Relaxed point defects in NaLi3Cs8As4Ge12 (R3)

Each is one defect in a periodic cell, named by the atoms that it adds and removes. Nearby atoms may have rearranged, and its site needn't be the most stable one. Unless it was free, the lattice is the bulk crystal's, which may come from another functional.

Cs in place of one Ge atom (As8Cs17Ge23Li6Na2, charge +3), relaxed in r2SCAN:
56
Lattice="-6.8556 11.8743 0 6.8556 11.8743 0 -6.8556 3.9581 -11.2031" pbc="T T T"
Cs -10.22 13.734 -10.09
Cs -6.878 7.993 -9.895
Cs -7.021 19.811 -9.899
Cs -3.505 13.924 -9.818
As 0.263 15.612 -9.694
Ge -3.402 9.911 -9.624
Ge -6.963 15.914 -9.602
Ge -3.538 21.712 -9.59
Cs -3.959 18.007 -8.587
Cs -7.034 23.539 -8.617
Cs -3.421 6.151 -8.539
Cs -6.776 11.836 -8.436
Na -1.124 16.905 -7.588
Li -3.488 9.893 -6.977
Li -6.691 15.899 -7.01
Li -3.324 21.655 -6.948
Cs 1.342 14.716 -6.449
Ge -6.9 18.397 -6.277
Ge -5.639 20.613 -6.3
Ge -1.296 8.694 -6.21
Ge -1.226 20.061 -6.23
As -5.637 8.667 -6.096
Ge -3.386 12.386 -6.116
Ge -2.204 14.607 -6.106
As -4.739 14.476 -5.997
Ge -8.59 14.319 -5.853
As -2.894 24.067 -5.807
Ge 0.581 18.181 -5.729
Cs -3.603 17.781 -4.251
As 0.053 7.94 -4.228
Cs -6.492 11.59 -4.106
Cs -3.144 5.984 -4.026
Cs -0.141 11.652 -4.031
Ge -3.376 13.814 -4.001
Ge -0.084 19.829 -3.994
Ge 3.953 13.569 -3.828
Cs -3.424 9.786 -2.84
Cs -6.677 15.781 -2.671
Cs -3.421 21.639 -2.736
Cs -0.182 15.929 -2.589
Na -0.032 7.928 -1.48
Li -3.419 13.905 -1.367
Li 0.046 19.781 -1.354
Li 3.395 13.77 -1.17
Ge -5.533 12.568 -0.584
Ge -0.06 22.309 -0.637
Ge 2.212 6.651 -0.487
Ge -1.352 12.617 -0.486
As 1.151 12.709 -0.467
Ge 3.336 16.296 -0.468
As -3.389 16.377 -0.473
As 2.126 18.475 -0.472
Ge -2.144 18.561 -0.512
Ge -2.226 6.575 -0.421
Ge 0.02 10.496 -0.43
Ge 5.679 12.676 -0.336

Cs in place of one Ge atom (As8Cs17Ge23Li6Na2, charge -1), loosely relaxed in r2SCAN:
56
Lattice="-6.8556 11.8743 0 6.8556 11.8743 0 -6.8556 3.9581 -11.2031" pbc="T T T"
Cs -6.98 19.814 -9.872
Cs -6.817 8.039 -9.84
Cs -10.008 13.621 -9.759
Cs -3.494 13.809 -9.804
As 0.634 15.353 -9.696
Ge -3.344 9.913 -9.627
Ge -6.886 15.893 -9.562
Ge -3.482 21.654 -9.58
Cs -10.224 17.807 -8.478
Cs -3.909 17.984 -8.519
Cs -6.801 23.642 -8.463
Cs -6.87 11.912 -8.095
Na -1.053 16.633 -7.891
Li -3.467 9.888 -6.972
Li -6.841 15.734 -6.887
Li -3.337 21.872 -6.882
Ge -1.274 8.641 -6.255
Ge -5.596 20.533 -6.284
Cs 1.422 14.998 -6.221
Ge -6.88 18.332 -6.246
Ge -1.303 20.287 -6.2
As -5.672 8.785 -6.064
Ge -3.361 12.384 -6.097
As -4.615 14.536 -6.084
Ge -2.013 14.529 -6.102
Ge 0.339 18.309 -6.068
Ge -8.876 14.552 -5.994
As -3.266 24.211 -5.986
Cs -3.539 17.767 -4.27
Cs -3.291 5.898 -4.167
As 0.013 7.933 -4.226
Cs -6.867 11.865 -4.211
Cs 0.074 11.749 -4.146
Ge -0.067 19.773 -4.053
Ge -3.332 13.848 -4.043
Ge 3.676 13.775 -3.9
Cs -3.295 21.903 -2.891
Cs -3.534 9.929 -2.822
Cs -6.859 15.605 -2.839
Cs -0.007 15.845 -2.654
Na -0.005 7.917 -1.464
Li 3.432 13.767 -1.414
Li -3.409 13.869 -1.402
Li 0.091 19.786 -1.415
Ge -0.053 22.32 -0.693
Ge -5.581 12.596 -0.595
Ge -2.22 6.54 -0.453
Ge 2.272 6.619 -0.518
Ge 3.366 16.244 -0.462
As -3.317 16.351 -0.461
As 2.137 18.43 -0.451
Ge -2.076 18.545 -0.517
Ge 0.066 10.505 -0.43
Ge -1.291 12.621 -0.444
As 1.221 12.706 -0.441
Ge 5.665 12.591 -0.034

Cs in place of one Ge atom (As8Cs17Ge23Li6Na2, charge -3), loosely relaxed in r2SCAN:
56
Lattice="-6.8556 11.8743 0 6.8556 11.8743 0 -6.8556 3.9581 -11.2031" pbc="T T T"
Ge -9.282 10.583 -10.896
Cs -3.332 13.829 -9.886
Ge -4.387 21.305 -9.944
Cs -6.672 7.792 -9.815
As -0.094 15.743 -9.84
Cs -10.275 14.144 -9.698
Ge -3.41 9.921 -9.605
Ge -6.719 15.837 -9.647
Cs -7.347 19.5 -9.615
Cs -3.36 17.809 -8.799
Cs -6.798 23.75 -8.499
Cs -6.539 12.047 -8.393
Li -2.835 22.586 -8.137
Cs -3.532 5.925 -8.036
Li -6.528 15.837 -7.009
Na 0.029 15.88 -6.985
Li -3.407 9.672 -6.904
Ge -1.214 20.974 -6.407
Ge -1.309 8.424 -6.168
Ge -0.502 18.568 -6.238
Cs -4.632 20.629 -6.247
As -5.636 8.527 -6.074
Ge 2.437 14.71 -6.098
Ge -8.753 14.966 -6.073
As -3.807 24.144 -6.139
Ge -3.411 12.182 -6.001
Ge -2.116 14.341 -6.014
As -4.614 14.37 -6.023
Ge -7.131 18.038 -6.013
Cs -6.893 11.926 -4.291
Cs -0.135 11.682 -4.171
Ge 3.669 13.779 -4.169
Ge -0.405 20.019 -4.182
Cs -3.554 17.445 -4.086
Cs -3.572 6.077 -3.954
As -0.222 7.662 -4.018
Ge -3.408 13.652 -3.937
Cs -3.517 9.775 -2.791
Cs -0.169 3.97 -2.735
Cs 3.457 10.113 -2.718
Cs 0.392 16.002 -2.388
Li -0.043 19.744 -1.559
Li 3.454 13.953 -1.522
Na -0.354 7.687 -1.289
Li -3.44 13.833 -1.275
Ge -5.669 12.525 -0.685
Ge 5.53 12.643 -0.668
Ge -0.029 22.195 -0.683
As 1.247 12.71 -0.577
Ge 2.223 6.67 -0.506
Ge 0.144 10.448 -0.526
Ge -1.253 12.543 -0.453
Ge 3.908 16.151 -0.45
Ge -2.098 18.479 -0.478
As -3.435 16.355 -0.442
As 2.068 19.332 -0.289

Cs in place of one Ge atom (As8Cs17Ge23Li6Na2, charge +2, atomic moments summing to 0.4 μB), relaxed in r2SCAN:
56
Lattice="-6.8556 11.8743 0 6.8556 11.8743 0 -6.8556 3.9581 -11.2031" pbc="T T T"
Cs -10.132 13.649 -9.985
Cs -6.824 8.037 -9.851
Cs -7.009 19.815 -9.876
Cs -3.513 13.871 -9.822
As 0.467 15.466 -9.691
Ge -3.359 9.93 -9.608
Ge -6.968 15.9 -9.598
Ge -3.508 21.661 -9.586
Cs -6.937 23.551 -8.572
Cs -10.263 17.992 -8.532
Cs -3.975 17.98 -8.525
Cs -6.794 11.834 -8.352
Na -1.092 16.856 -7.808
Li -3.471 9.89 -6.963
Li -6.771 15.848 -6.98
Li -3.316 21.68 -6.929
Cs 1.286 14.804 -6.299
Ge -6.924 18.362 -6.251
Ge -5.621 20.549 -6.276
Ge -1.286 8.679 -6.199
Ge -2.219 14.656 -6.166
Ge -1.248 20.114 -6.231
As -5.635 8.696 -6.079
Ge -3.35 12.394 -6.12
As -4.728 14.473 -6.031
Ge 0.465 18.21 -5.892
As -3.11 24.141 -5.932
Ge -8.718 14.385 -5.837
Cs -3.563 17.767 -4.269
As 0.041 7.912 -4.207
Cs -6.583 11.643 -4.162
Cs -3.254 6.057 -4.057
Cs -0.101 11.635 -4.064
Ge -3.342 13.84 -4.035
Ge -0.06 19.796 -4.024
Ge 3.864 13.648 -3.874
Cs -3.467 9.877 -2.8
Cs -3.392 21.657 -2.809
Cs -6.73 15.779 -2.695
Cs -0.143 15.943 -2.579
Na -0.02 7.916 -1.456
Li -3.42 13.92 -1.39
Li 0.082 19.784 -1.388
Li 3.419 13.726 -1.203
Ge -0.077 22.323 -0.674
Ge -5.547 12.576 -0.599
Ge 2.257 6.66 -0.485
Ge -1.353 12.617 -0.484
As 1.154 12.707 -0.451
Ge 3.343 16.256 -0.469
As -3.35 16.386 -0.456
As 2.144 18.446 -0.461
Ge -2.095 18.569 -0.491
Ge -2.209 6.528 -0.429
Ge 0.013 10.5 -0.442
Ge 5.695 12.651 -0.08

Cs in place of one Ge atom (As8Cs17Ge23Li6Na2, charge -2, atomic moments summing to 0.4 μB), loosely relaxed in r2SCAN:
56
Lattice="-6.8556 11.8743 0 6.8556 11.8743 0 -6.8556 3.9581 -11.2031" pbc="T T T"
Ge -9.113 10.579 -10.644
Cs -3.316 13.865 -9.913
As -0.077 15.809 -9.851
Cs -6.725 7.835 -9.843
Cs -10.363 14.024 -9.803
Cs -7.286 19.53 -9.71
Ge -3.391 9.944 -9.63
Ge -6.734 15.828 -9.637
Ge -4.3 21.343 -9.649
Cs -3.361 17.789 -8.738
Cs -6.842 23.773 -8.463
Cs -6.457 12.062 -8.362
Cs -3.514 5.887 -8.212
Li -2.736 22.641 -7.81
Li -3.412 9.701 -6.951
Li -6.541 15.829 -7.025
Na 0.034 15.888 -7.028
Ge -1.376 8.373 -6.225
Ge -8.762 14.89 -6.172
Ge -0.415 18.554 -6.187
Ge -1.276 20.915 -6.215
As -5.646 8.595 -6.134
Ge 2.427 14.714 -6.148
Ge -7.161 18.019 -6.07
Cs -4.726 20.644 -6.116
Ge -3.385 12.235 -6.014
As -4.604 14.418 -6
Ge -2.106 14.403 -5.993
As -3.937 24.132 -5.998
Cs -6.875 11.942 -4.297
Cs -3.679 5.977 -4.189
Ge 3.661 13.853 -4.177
Cs -0.228 11.602 -4.108
Cs -3.551 17.51 -4.093
Ge -0.211 19.967 -4.101
As -0.386 7.589 -4.04
Ge -3.397 13.676 -3.929
Cs -3.552 9.699 -2.89
Cs -0.203 3.98 -2.824
Cs 3.51 10.137 -2.711
Cs 0.188 15.846 -2.679
Li 3.447 13.992 -1.473
Li 0.078 19.795 -1.389
Na -0.362 7.679 -1.314
Li -3.409 13.858 -1.283
Ge -5.641 12.597 -0.685
Ge 5.552 12.677 -0.688
Ge -0.009 22.271 -0.699
As 1.24 12.706 -0.57
Ge 2.256 6.708 -0.539
Ge 0.149 10.437 -0.511
As -3.407 16.385 -0.467
Ge 3.662 16.398 -0.483
Ge -2.066 18.509 -0.495
Ge -1.264 12.524 -0.442
As 2.314 18.869 -0.432

Cs in place of one As atom (As7Cs17Ge24Li6Na2, charge +2), loosely relaxed in r2SCAN:
56
Lattice="-6.8556 11.8743 0 6.8556 11.8743 0 -6.8556 3.9581 -11.2031" pbc="T T T"
Cs -10.342 13.904 -10.105
Cs -6.828 7.814 -9.933
Cs -3.503 13.767 -9.899
Cs -6.852 19.732 -9.863
As 0.055 15.689 -9.728
Ge -3.353 9.848 -9.624
Ge -6.942 15.879 -9.578
Ge -3.376 21.549 -9.566
Cs -0.293 11.783 -8.608
Cs -3.544 17.437 -8.618
Cs -6.661 11.813 -8.472
Cs -10.201 17.873 -8.441
Li -3.078 20.407 -7.172
Li -3.494 9.83 -6.984
Li -6.673 15.851 -6.955
Na 0.008 16.233 -6.923
Cs -3.691 23.64 -6.711
Ge -1.205 8.668 -6.272
Ge -6.786 18.388 -6.274
Ge -0.811 18.922 -6.331
As -5.724 8.608 -6.168
Ge -2.077 14.441 -6.151
Ge -5.534 20.626 -6.236
Ge -3.418 12.304 -6.069
As -4.587 14.502 -6.121
Ge -8.895 14.986 -5.815
Ge 2.416 15.174 -5.731
Ge -1.132 21.354 -5.653
As 0.068 7.936 -4.228
Cs -3.562 17.674 -4.199
Cs -3.415 6.404 -4.06
Ge -0.085 19.732 -4.059
Cs -0.14 11.797 -4.049
Cs -6.73 12.284 -4.043
Ge -3.34 13.833 -4.044
Ge 3.581 14.228 -3.838
Cs -3.632 10.022 -2.913
Cs 0.049 4.107 -2.718
Cs 3.45 9.782 -2.669
Cs -0.024 15.844 -2.71
Na -0.009 7.934 -1.483
Li -3.441 13.886 -1.393
Li 0.084 19.716 -1.382
Li 3.392 13.773 -1.251
Ge 0.011 22.258 -0.65
Ge -5.599 12.592 -0.558
Ge 3.468 16.3 -0.561
Ge 2.236 6.566 -0.488
Ge 5.592 12.535 -0.516
Ge -1.33 12.624 -0.456
As -3.317 16.325 -0.466
Ge -2.104 18.512 -0.515
Ge -2.239 6.653 -0.406
Ge 0.007 10.487 -0.433
As 1.172 12.688 -0.442
As 2.113 18.38 -0.316

Cs in place of one As atom (As7Cs17Ge24Li6Na2, charge -2), relaxed in r2SCAN:
56
Lattice="-6.8556 11.8743 0 6.8556 11.8743 0 -6.8556 3.9581 -11.2031" pbc="T T T"
Cs -3.596 13.852 -10.317
Cs -10.319 13.716 -10.149
Cs -6.788 7.952 -10.005
Cs -6.897 19.78 -9.683
Ge -3.366 9.925 -9.624
Ge -6.924 15.861 -9.611
Ge -3.417 21.667 -9.543
Cs 0.16 16.041 -8.831
Cs -0.104 11.844 -8.453
Cs -3.512 17.817 -8.454
Cs -10.211 17.819 -8.407
Cs -6.837 11.918 -8.258
Li -3.485 9.893 -6.973
Li -6.775 15.791 -6.961
Ge -2.45 14.567 -6.921
Li -3.382 21.826 -6.93
Ge 2.23 14.308 -6.638
Ge 0.127 18.39 -6.38
Ge -1.264 8.661 -6.23
Ge -6.857 18.328 -6.236
Ge -5.588 20.524 -6.248
Ge -3.374 12.377 -6.1
Ge -9.036 14.656 -6.099
Ge -1.272 20.465 -6.068
As -5.623 8.729 -5.966
As -4.736 14.503 -5.936
As -3.23 24.25 -5.914
Na -0.12 15.603 -5.465
Ge -2.893 14.064 -4.29
Cs -3.527 17.809 -4.253
Cs -3.444 6.03 -4.179
As -0.003 7.905 -4.21
Cs 0.079 11.731 -4.213
Cs -6.83 11.875 -4.208
Ge 3.126 14.116 -4.166
Ge -0.041 19.579 -4.043
Cs -3.638 10.177 -2.935
Cs -6.914 15.509 -2.888
Cs -3.103 21.853 -2.924
Cs 0.025 15.884 -2.236
Li -3.513 13.891 -1.489
Na -0.024 7.922 -1.44
Li 3.478 13.735 -1.444
Li 0.119 19.908 -1.382
Ge -5.581 12.643 -0.828
Ge 5.614 12.578 -0.834
Ge 0.053 22.316 -0.782
Ge -2.238 6.481 -0.483
Ge 2.299 6.631 -0.549
Ge -0.143 10.576 -0.55
As 1.178 12.698 -0.464
Ge -2.043 18.538 -0.477
Ge -1.36 12.76 -0.412
Ge 3.338 16.193 -0.357
As -3.323 16.347 -0.449
As 2.114 18.408 -0.354

Cs in place of one As atom (As7Cs17Ge24Li6Na2, charge +1, atomic moments summing to 0.3 μB), loosely relaxed in r2SCAN:
56
Lattice="-6.8556 11.8743 0 6.8556 11.8743 0 -6.8556 3.9581 -11.2031" pbc="T T T"
Cs -10.317 13.91 -10.093
Cs -6.825 7.831 -9.944
Cs -3.489 13.753 -9.896
Cs -6.847 19.77 -9.856
As 0.03 15.684 -9.721
Ge -3.369 9.855 -9.63
Ge -6.93 15.912 -9.563
Ge -3.374 21.67 -9.527
Cs -0.256 11.833 -8.572
Cs -3.536 17.407 -8.63
Cs -6.671 11.859 -8.445
Cs -10.169 17.814 -8.356
Li -3.086 20.402 -7.178
Li -3.485 9.825 -6.989
Li -6.754 15.864 -6.915
Na 0.047 16.233 -6.901
Cs -3.604 23.674 -6.65
Ge -1.191 8.657 -6.272
Ge -6.672 18.436 -6.311
Ge -0.839 18.909 -6.341
As -5.684 8.523 -6.182
Ge -2.093 14.454 -6.183
Ge -5.527 20.734 -6.21
Ge -3.437 12.314 -6.086
As -4.606 14.514 -6.142
Ge -8.93 14.874 -5.964
Ge 2.387 15.172 -5.693
Ge -1.063 21.342 -5.634
As 0.09 7.937 -4.234
Cs -3.567 17.65 -4.176
Cs -3.344 6.269 -4.058
Ge -3.343 13.847 -4.07
Ge -0.044 19.664 -4.068
Cs -0.148 11.819 -4.02
Cs -6.749 12.326 -4.038
Ge 3.462 14.045 -3.889
Cs -3.651 9.987 -2.94
Cs -0.122 4.104 -2.795
Cs 3.439 9.827 -2.675
Cs 0.039 15.835 -2.724
Na -0.006 7.965 -1.483
Li -3.461 13.879 -1.406
Li 0.083 19.715 -1.384
Li 3.385 13.808 -1.308
Ge -0.007 22.262 -0.653
Ge 2.225 6.558 -0.506
Ge 5.565 12.536 -0.51
Ge -5.625 12.598 -0.547
As -3.315 16.323 -0.466
Ge 3.463 16.294 -0.452
Ge -2.113 18.518 -0.52
Ge -2.224 6.642 -0.413
Ge 0.032 10.509 -0.409
Ge -1.334 12.632 -0.442
As 1.166 12.725 -0.446
As 2.126 18.394 -0.326

Cs in place of one As atom (As7Cs17Ge24Li6Na2, charge -1, atomic moments summing to 0.3 μB), loosely relaxed in r2SCAN:
56
Lattice="-6.8556 11.8743 0 6.8556 11.8743 0 -6.8556 3.9581 -11.2031" pbc="T T T"
Cs -3.639 13.829 -10.304
Cs -10.293 13.727 -10.111
Cs -6.79 7.974 -9.974
Cs -6.89 19.778 -9.683
Ge -3.367 9.926 -9.624
Ge -6.932 15.868 -9.618
Ge -3.417 21.679 -9.552
Cs 0.229 16.021 -8.816
Cs -3.536 17.838 -8.472
Cs -6.927 23.667 -8.466
Cs -10.187 17.85 -8.412
Cs -6.838 11.921 -8.29
Li -3.486 9.881 -6.98
Li -6.778 15.791 -6.973
Ge -2.439 14.576 -6.941
Li -3.387 21.83 -6.939
Ge 2.237 14.307 -6.597
Ge 0.101 18.391 -6.336
Ge -1.258 8.651 -6.223
Ge -6.859 18.333 -6.232
Ge -5.58 20.52 -6.236
Ge -3.374 12.388 -6.126
Ge -9.027 14.653 -6.094
Ge -1.27 20.486 -6.065
As -5.617 8.715 -5.977
As -4.727 14.482 -5.963
As -3.222 24.248 -5.91
Na -0.126 15.584 -5.452
Cs -6.834 11.874 -4.254
Ge -2.882 14.069 -4.312
Cs -3.533 17.8 -4.252
Cs -3.441 6.027 -4.173
As 0.001 7.905 -4.2
Cs 0.071 11.732 -4.208
Ge 3.136 14.112 -4.159
Ge -0.042 19.585 -4.046
Cs -3.579 10.164 -2.906
Cs -3.197 21.802 -2.921
Cs -6.907 15.568 -2.85
Cs 0.018 15.886 -2.237
Li 3.448 13.74 -1.454
Li -3.511 13.896 -1.507
Na -0.013 7.923 -1.437
Li 0.108 19.884 -1.388
Ge 5.59 12.545 -0.796
Ge -5.579 12.651 -0.824
Ge 0.016 22.345 -0.789
Ge -0.142 10.575 -0.554
Ge -2.235 6.51 -0.483
Ge 2.297 6.622 -0.549
As 1.168 12.698 -0.473
Ge -2.049 18.535 -0.481
Ge -1.363 12.76 -0.424
Ge 3.348 16.215 -0.379
As -3.318 16.344 -0.445
As 2.122 18.413 -0.373

Na in place of one Ge atom (As8Cs16Ge23Li6Na3, charge +1, atomic moments summing to 0.7 μB), relaxed in r2SCAN:
56
Lattice="-6.8556 11.8743 0 6.8556 11.8743 0 -6.8556 3.9581 -11.2031" pbc="T T T"
Cs -10.218 13.711 -9.954
Cs -3.459 13.826 -9.867
Cs -6.996 19.836 -9.866
Cs -6.818 7.899 -9.838
Ge -3.356 9.91 -9.602
As 0.385 15.612 -9.645
Ge -6.932 15.897 -9.561
Ge -3.479 21.663 -9.55
Cs -3.902 18.025 -8.588
Cs -10.213 17.907 -8.456
Cs -6.835 23.605 -8.451
Cs -6.855 11.853 -8.426
Na -1.224 16.531 -7.496
Li -3.466 9.873 -6.97
Li -6.73 15.739 -6.92
Li -3.355 21.799 -6.884
As -4.122 14.827 -6.279
Na 1.494 14.994 -6.341
Ge -5.59 20.503 -6.256
Ge -1.263 8.634 -6.196
Ge -6.884 18.312 -6.234
Ge -1.259 20.074 -6.227
As -5.634 8.632 -6.095
Ge -3.44 12.416 -6.14
Ge -9.072 14.608 -6.146
As -3.537 24.387 -6.128
Ge -1.68 14.191 -5.876
Ge 0.43 18.149 -5.836
Cs -6.921 11.811 -4.293
As 0.043 7.883 -4.196
Cs -3.521 17.814 -4.16
Cs -3.274 6.007 -4.055
Cs 0.053 11.623 -4.053
Ge -3.404 13.864 -4.06
Ge 3.37 13.874 -4.062
Ge -0.042 19.811 -4.006
Cs -3.501 9.941 -2.851
Cs -6.849 15.751 -2.774
Cs -3.391 21.73 -2.774
Cs -0.025 15.831 -2.606
Na -0.021 7.921 -1.455
Li 3.404 13.767 -1.362
Li -3.417 13.925 -1.388
Li 0.1 19.767 -1.356
Ge -5.585 12.61 -0.603
Ge -0.003 22.295 -0.595
Ge 2.249 6.641 -0.471
As -3.34 16.379 -0.456
Ge -2.091 18.562 -0.479
Ge -2.191 6.545 -0.393
Ge 0.011 10.493 -0.41
Ge -1.32 12.626 -0.449
As 1.191 12.685 -0.43
Ge 3.378 16.259 -0.431
As 2.164 18.44 -0.426
Ge 5.628 12.587 -0.201

Na in place of one Ge atom (As8Cs16Ge23Li6Na3, charge +3), relaxed in r2SCAN:
56
Lattice="-6.8556 11.8743 0 6.8556 11.8743 0 -6.8556 3.9581 -11.2031" pbc="T T T"
Cs -10.246 13.724 -10.008
Cs -7.007 19.836 -9.894
Cs -6.842 7.901 -9.792
Cs -3.433 13.861 -9.846
Ge -3.361 9.913 -9.607
As 0.26 15.622 -9.609
Ge -6.926 15.899 -9.562
Ge -3.489 21.665 -9.588
Cs -3.917 18.057 -8.65
Cs -6.757 11.822 -8.509
Cs -10.243 17.967 -8.527
Cs -6.895 23.576 -8.499
Na -1.411 16.538 -7.419
Li -3.474 9.885 -6.981
Li -6.55 15.767 -6.969
Li -3.382 21.667 -6.956
Na 1.21 15.109 -6.552
Ge -5.642 20.49 -6.275
Ge -1.285 8.625 -6.217
As -4.041 14.873 -6.244
Ge -6.945 18.267 -6.21
Ge -1.257 20.148 -6.169
As -3.732 24.624 -6.249
As -5.626 8.618 -6.1
Ge -3.472 12.422 -6.13
Ge -8.795 14.389 -6.003
Ge -1.641 14.102 -5.868
Ge 0.393 18.155 -5.89
As 0.018 7.858 -4.204
Cs -6.69 11.663 -4.168
Ge 3.609 13.72 -4.061
Cs -3.53 17.846 -4.143
Cs -3.33 6.133 -4.034
Cs 0.047 11.582 -4.016
Ge -3.358 13.856 -4.038
Ge -0.01 19.758 -3.998
Cs -3.408 9.95 -2.807
Cs -6.757 15.795 -2.682
Cs -3.385 21.639 -2.682
Cs -0.11 15.857 -2.61
Na -0.016 7.932 -1.465
Li -3.41 13.929 -1.375
Li 3.374 13.761 -1.255
Li 0.086 19.782 -1.349
Ge -0.019 22.305 -0.563
Ge 2.234 6.641 -0.465
Ge -5.54 12.592 -0.515
Ge 3.377 16.298 -0.532
As -3.346 16.386 -0.461
Ge -2.105 18.572 -0.488
Ge -2.2 6.566 -0.419
Ge 0.01 10.485 -0.391
Ge -1.331 12.627 -0.438
As 1.17 12.682 -0.449
As 2.139 18.458 -0.42
Ge 5.671 12.658 -0.271

Na in place of one Ge atom (As8Cs16Ge23Li6Na3, charge -1), relaxed in r2SCAN:
56
Lattice="-6.8556 11.8743 0 6.8556 11.8743 0 -6.8556 3.9581 -11.2031" pbc="T T T"
Cs -6.792 7.942 -9.897
Cs -6.973 19.814 -9.882
Cs -10.205 13.717 -9.845
Cs -3.402 13.832 -9.811
Ge -3.348 9.911 -9.611
As 0.395 15.6 -9.597
Ge -6.912 15.891 -9.565
Ge -3.472 21.616 -9.544
Cs -3.872 17.915 -8.598
Cs -10.206 17.843 -8.429
Cs -6.767 23.636 -8.423
Cs -6.917 11.934 -8.307
Na -1.013 16.747 -7.457
Li -3.437 9.88 -6.969
Li -6.86 15.67 -6.876
Li -3.28 21.829 -6.837
Na 1.629 14.896 -6.332
Ge -1.239 19.995 -6.283
Ge -5.55 20.484 -6.295
Ge -1.232 8.617 -6.233
Ge -9.135 14.659 -6.172
As -4.342 14.702 -6.204
Ge -6.852 18.294 -6.243
As -3.561 24.303 -6.169
As -5.661 8.751 -6.072
Ge -3.372 12.404 -6.126
Ge -1.785 14.374 -6
Ge 0.577 18.234 -5.687
Cs -7.131 11.918 -4.406
As 0.07 7.901 -4.224
Cs 0.062 11.721 -4.154
Cs -3.522 17.789 -4.177
Cs -3.18 5.819 -4.099
Ge -3.339 13.855 -4.058
Ge 3.327 13.922 -4.086
Ge -0.112 19.968 -3.999
Cs -3.584 9.951 -2.873
Cs -6.859 15.563 -2.882
Cs 3.459 10.04 -2.841
Cs 0.033 15.796 -2.659
Na -0.025 7.912 -1.479
Li 3.44 13.773 -1.513
Li -3.415 13.886 -1.388
Li 0.102 19.782 -1.347
Ge -5.59 12.599 -0.565
Ge -0.028 22.305 -0.562
Ge 2.262 6.637 -0.488
Ge -1.296 12.605 -0.462
As 1.214 12.687 -0.451
Ge 3.392 16.243 -0.451
As -3.316 16.369 -0.46
Ge -2.081 18.562 -0.493
Ge -2.195 6.546 -0.387
Ge 0.054 10.485 -0.416
As 2.165 18.422 -0.417
Ge 5.615 12.609 -0.225

Na in place of one Ge atom (As8Cs16Ge23Li6Na3, charge -3), loosely relaxed in r2SCAN:
56
Lattice="-6.8556 11.8743 0 6.8556 11.8743 0 -6.8556 3.9581 -11.2031" pbc="T T T"
Ge -9.119 10.629 -11.149
Cs -3.37 13.905 -9.927
Cs -7.016 19.665 -9.93
As -0.023 15.801 -9.832
Cs -6.834 7.947 -9.704
Cs -10.352 13.876 -9.716
Ge -3.336 9.915 -9.591
Ge -6.813 15.836 -9.566
Ge -3.856 21.491 -9.4
Cs -6.534 11.903 -8.362
Cs -0.009 11.857 -8.368
Cs -3.422 17.781 -8.379
Cs -3.406 5.99 -8.205
Li -2.683 22.479 -7.328
Na 0.038 15.908 -7.004
Li -3.335 9.722 -6.911
Li -6.749 15.904 -6.914
Ge -1.01 8.656 -6.42
Ge -6.773 18.363 -6.328
Ge -0.234 18.599 -6.232
Na -4.936 20.799 -6.247
Ge 2.357 14.599 -6.093
Ge -8.845 14.657 -6.131
Ge -1.859 20.506 -6.084
As -5.302 8.481 -5.961
Ge -3.423 12.282 -6.044
As -4.727 14.425 -5.998
Ge -2.221 14.505 -6.028
As -4.017 24 -5.874
Cs -6.954 11.75 -4.43
Cs -3.276 5.994 -4.281
As 0.035 7.887 -4.23
Ge -0.204 19.992 -4.182
Cs -0.243 11.696 -4.066
Ge 3.601 13.777 -4.103
Cs -3.549 17.683 -4.145
Ge -3.455 13.718 -3.955
Cs 0.123 15.921 -2.975
Cs -3.556 9.705 -2.922
Cs -6.917 15.798 -2.892
Cs -3.447 21.792 -2.872
Na -0.176 7.787 -1.526
Li 0.032 19.73 -1.541
Li 3.369 13.888 -1.448
Li -3.379 13.889 -1.317
Ge -5.591 12.6 -0.672
Ge 5.597 12.607 -0.692
Ge -0.003 22.286 -0.705
Ge 2.246 6.668 -0.466
As 1.205 12.663 -0.492
As -3.366 16.383 -0.45
Ge -2.083 18.542 -0.491
Ge 0.07 10.425 -0.432
Ge -1.307 12.533 -0.403
Ge 3.452 16.351 -0.394
As 2.131 18.487 -0.381

Na in place of one Ge atom (As8Cs16Ge23Li6Na3, charge +2, atomic moments summing to 0.4 μB), relaxed in r2SCAN:
56
Lattice="-6.8556 11.8743 0 6.8556 11.8743 0 -6.8556 3.9581 -11.2031" pbc="T T T"
Cs -10.243 13.716 -10.009
Cs -3.462 13.831 -9.858
Cs -6.99 19.835 -9.884
Cs -6.852 7.892 -9.811
Ge -3.362 9.906 -9.604
As 0.317 15.633 -9.614
Ge -6.929 15.902 -9.565
Ge -3.478 21.681 -9.583
Cs -3.919 18.083 -8.617
Cs -6.829 11.815 -8.474
Cs -10.232 17.964 -8.508
Cs -6.888 23.574 -8.487
Na -1.37 16.513 -7.46
Li -3.48 9.875 -6.977
Li -6.623 15.774 -6.952
Li -3.387 21.779 -6.921
Na 1.295 15.045 -6.518
As -4.072 14.853 -6.257
Ge -5.618 20.498 -6.265
Ge -1.284 8.636 -6.203
Ge -6.92 18.305 -6.242
Ge -1.263 20.134 -6.185
As -3.704 24.527 -6.223
As -5.628 8.608 -6.098
Ge -3.455 12.419 -6.136
Ge -8.878 14.467 -5.989
Ge -1.653 14.131 -5.855
Ge 0.377 18.145 -5.887
As 0.024 7.871 -4.204
Cs -6.695 11.678 -4.178
Cs -3.536 17.842 -4.154
Cs -3.314 6.097 -4.053
Ge 3.601 13.786 -4.06
Cs 0.056 11.583 -4.033
Ge -3.377 13.858 -4.042
Ge -0.014 19.762 -4.001
Cs -3.407 9.928 -2.807
Cs 0.068 3.936 -2.703
Cs -3.366 21.668 -2.725
Cs -0.082 15.854 -2.612
Na -0.01 7.93 -1.465
Li -3.413 13.924 -1.373
Li 0.089 19.772 -1.352
Li 3.389 13.775 -1.293
Ge 0.006 22.29 -0.559
Ge 2.236 6.641 -0.462
Ge -5.566 12.606 -0.548
Ge -1.326 12.617 -0.451
Ge 3.375 16.282 -0.471
As -3.354 16.382 -0.464
Ge -2.103 18.564 -0.48
Ge -2.199 6.566 -0.428
Ge 0.018 10.49 -0.405
As 1.181 12.689 -0.432
As 2.154 18.453 -0.446
Ge 5.638 12.594 -0.241
